Relaxed crystal structures

NaPb2IO6 (Fm-3m), relaxed in HSE06:
{"group": "Fm-3m", "cell": {"a": 8.172}, "sites": [["Na", "4a", 0, 0, 0], ["Pb", "8c", 0.25, 0.25, 0.25], ["I", "4b", 0.5, 0.5, 0.5], ["O", "24e", 0.2722, 0, 0]]}

NaScTi2O6 (Pmn21), relaxed in HSE06:
{"group": "Pmn2_1", "cell": {"a": 7.433, "b": 5.395, "c": 5.149}, "sites": [["Sc", "2a", 0, 0.8257, 0.98], ["Na", "2a", 0, 0.2883, 0.5159], ["Ti", "4b", 0.2523, 0.7392, 0.4993], ["O", "2a", 0, 0.2069, 0.0936], ["O", "2a", 0, 0.7228, 0.3727], ["O", "4b", 0.1972, 0.0287, 0.7323], ["O", "4b", 0.187, 0.5627, 0.8281]]}

NaScTi2O6 (R3), relaxed in HSE06:
{"group": "R3", "cell": {"a": 5.236, "c": 13.733}, "sites": [["Na", "3a", 0, 0, 0.282], ["Sc", "3a", 0, 0, 0.8004], ["Ti", "3a", 0, 0, 0.0175], ["Ti", "3a", 0, 0, 0.5146], ["O", "9b", 0.0418, 0.3307, 0.0822], ["O", "9b", 0.6537, 0.9034, 0.577]]}

NaScTi2O6 (Pmc21), relaxed in HSE06:
{"group": "Pmc2_1", "cell": {"a": 7.554, "b": 5.13, "c": 5.35}, "sites": [["Sc", "2a", 0, 0.737, 0.08], ["Na", "2b", 0.5, 0.7481, 0.977], ["Ti", "4c", 0.2549, 0.237, 0.0193], ["O", "2a", 0, 0.8707, 0.4565], ["O", "2b", 0.5, 0.6877, 0.5306], ["O", "4c", 0.177, 0.4451, 0.2986], ["O", "4c", 0.2722, 0.0734, 0.6846]]}

NaInTi2O6 (Pmc21), relaxed in r2SCAN:
{"group": "Pmc2_1", "cell": {"a": 7.641, "b": 5.208, "c": 5.383}, "sites": [["In", "2a", 0, 0.7311, 0.07], ["Na", "2b", 0.5, 0.7551, 0.9718], ["Ti", "4c", 0.2612, 0.2368, 0.0186], ["O", "2a", 0, 0.8698, 0.4604], ["O", "2b", 0.5, 0.6717, 0.5339], ["O", "4c", 0.1821, 0.4478, 0.3032], ["O", "4c", 0.2873, 0.0578, 0.7036]]}

NaScTi2O6 (Pmc21), relaxed in HSE06:
{"group": "Pmc2_1", "cell": {"a": 7.458, "b": 10.316, "c": 5.375}, "sites": [["Sc", "2a", 0, 0.871, 0.075], ["Na", "2a", 0, 0.3677, 0.0448], ["Sc", "2b", 0.5, 0.4043, 0.9253], ["Na", "2b", 0.5, 0.8722, 0.9611], ["Ti", "4c", 0.2601, 0.1223, 0.0082], ["Ti", "4c", 0.2385, 0.6333, -0.0038], ["O", "2a", 0, 0.9361, 0.4524], ["O", "2a", 0, 0.4208, 0.4745], ["O", "2b", 0.5, 0.3381, 0.5518], ["O", "2b", 0.5, 0.8054, 0.5232], ["O", "4c", 0.1871, 0.2157, 0.3066], ["O", "4c", 0.1916, 0.7333, 0.2836], ["O", "4c", 0.2915, 0.026, 0.6943], ["O", "4c", 0.3149, 0.5281, 0.7021]]}

NaInTi2O6 (Pmn21), relaxed in r2SCAN:
{"group": "Pmn2_1", "cell": {"a": 7.535, "b": 5.433, "c": 5.229}, "sites": [["In", "2a", 0, 0.8126, 0.985], ["Na", "2a", 0, 0.29, 0.5183], ["Ti", "4b", 0.2541, 0.7432, 0.5], ["O", "2a", 0, 0.2133, 0.0971], ["O", "2a", 0, 0.7248, 0.3825], ["O", "4b", 0.1966, 0.0286, 0.7352], ["O", "4b", 0.1911, 0.556, 0.8252]]}

NaScTi2O6 (P21/m), relaxed in HSE06:
{"group": "P2_1/m", "cell": {"a": 7.553, "b": 7.422, "c": 7.383, "beta": 92.17}, "sites": [["Sc", "2e", 0.0221, 0.25, 0.9499], ["Sc", "2e", 0.0456, 0.25, 0.4808], ["Na", "2e", 0.515, 0.25, 0.4771], ["Na", "2e", 0.5225, 0.25, 0.9823], ["Ti", "4f", 0.2579, -0.0038, 0.2474], ["Ti", "4f", 0.2552, 0.9963, 0.7468], ["O", "2e", 0.2667, 0.25, 0.8193], ["O", "2e", 0.8039, 0.25, 0.3271], ["O", "2e", 0.6987, 0.25, 0.7259], ["O", "2e", 0.163, 0.25, 0.204], ["O", "4f", 0.5014, 0.0438, 0.2128], ["O", "4f", 0.9971, 0.0669, 0.6954], ["O", "4f", 0.8221, 0.0499, 0.006], ["O", "4f", 0.2724, 0.0651, 0.4968]]}

NaInTi2O6 (Pmc21), relaxed in HSE06:
{"group": "Pmc2_1", "cell": {"a": 7.622, "b": 5.2, "c": 5.369}, "sites": [["In", "2a", 0, 0.7311, 0.07], ["Na", "2b", 0.5, 0.7534, 0.9771], ["Ti", "4c", 0.2611, 0.2358, 0.0213], ["O", "2a", 0, 0.8697, 0.4609], ["O", "2b", 0.5, 0.6747, 0.5336], ["O", "4c", 0.1822, 0.4486, 0.3031], ["O", "4c", 0.2863, 0.056, 0.7058]]}

NaScTi2O6 (Pm), relaxed in r2SCAN:
{"group": "Pm", "cell": {"a": 7.489, "b": 7.469, "c": 7.448, "beta": 92.55}, "sites": [["Sc", "1a", 0.027, 0, 0.955], ["Sc", "1a", 0.0548, 0, 0.4769], ["Sc", "1a", 0.5537, 0, 0.9659], ["Na", "1a", 0.5264, 0, 0.4712], ["Sc", "1b", 0.9864, 0.5, 0.0562], ["Na", "1b", 0.9843, 0.5, 0.5209], ["Na", "1b", 0.4862, 0.5, 0.0118], ["Na", "1b", 0.485, 0.5, 0.523], ["Ti", "2c", 0.2669, 0.2511, 0.2427], ["Ti", "2c", 0.2644, 0.256, 0.7495], ["Ti", "2c", 0.7615, 0.2501, 0.2587], ["Ti", "2c", 0.7591, 0.2531, 0.741], ["O", "1a", 0.2924, 0, 0.842], ["O", "1a", 0.8097, 0, 0.334], ["O", "1a", 0.6963, 0, 0.7279], ["O", "1a", 0.1693, 0, 0.2083], ["O", "1b", 0.7347, 0.5, 0.1825], ["O", "1b", 0.2359, 0.5, 0.7], ["O", "1b", 0.3102, 0.5, 0.2688], ["O", "1b", 0.834, 0.5, 0.81], ["O", "2c", 0.5014, 0.1867, 0.1852], ["O", "2c", 1.005, 0.1758, 0.7002], ["O", "2c", 0.809, 0.1808, 0.0059], ["O", "2c", 0.2806, 0.1893, 0.498], ["O", "2c", 0.5088, 0.275, 0.8077], ["O", "2c", 0.0046, 0.3044, 0.288], ["O", "2c", 0.1744, 0.2959, 0.9945], ["O", "2c", 0.7079, 0.301, 0.5022]]}

NaScTi2O6 (Pmn21), relaxed in HSE06:
{"group": "Pmn2_1", "cell": {"a": 7.483, "b": 10.767, "c": 5.144}, "sites": [["Sc", "2a", 0, 0.1616, 0.52], ["Sc", "2a", 0, 0.4034, 0.9758], ["Na", "2a", 0, 0.6452, 0.5264], ["Na", "2a", 0, 0.8976, 1.0027], ["Ti", "4b", 0.2573, 0.3717, 0.5052], ["Ti", "4b", 0.2442, 0.8814, 0.5173], ["O", "2a", 0, 0.1058, 0.1388], ["O", "2a", 0, 0.6062, 0.1013], ["O", "2a", 0, 0.3618, 0.3772], ["O", "2a", 0, 0.8573, 0.4375], ["O", "4b", 0.1896, 0.034, 0.6915], ["O", "4b", 0.1917, 0.5094, 0.7432], ["O", "4b", 0.1749, 0.2722, 0.8062], ["O", "4b", 0.2197, 0.7761, 0.8198]]}

NaScTi2O6 (Pc), relaxed in r2SCAN:
{"group": "Pn", "cell": {"a": 7.515, "b": 10.796, "c": 5.147, "beta": 90.11}, "sites": [["Sc", "2a", 0.002, 0.1623, 0.52], ["Sc", "2a", 0.0017, 0.4044, 0.975], ["Na", "2a", 0.004, 0.6468, 0.5267], ["Na", "2a", 0.005, 0.8988, -0.0008], ["Ti", "2a", 0.2592, 0.3717, 0.5041], ["Ti", "2a", 0.7441, 0.3715, 0.5036], ["Ti", "2a", 0.2531, 0.8828, 0.5181], ["Ti", "2a", 0.7642, 0.8798, 0.512], ["O", "2a", -0.0038, 0.1049, 0.1393], ["O", "2a", 0.0012, 0.606, 0.1028], ["O", "2a", 0.0008, 0.361, 0.3745], ["O", "2a", -0.0012, 0.8566, 0.4316], ["O", "2a", 0.1879, 0.0339, 0.689], ["O", "2a", 0.8114, 0.0348, 0.6887], ["O", "2a", 0.1918, 0.5097, 0.7394], ["O", "2a", 0.8102, 0.5114, 0.7389], ["O", "2a", 0.1753, 0.2724, 0.808], ["O", "2a", 0.8265, 0.2732, 0.8058], ["O", "2a", 0.2172, 0.7755, 0.8174], ["O", "2a", 0.7812, 0.7782, 0.8217]]}
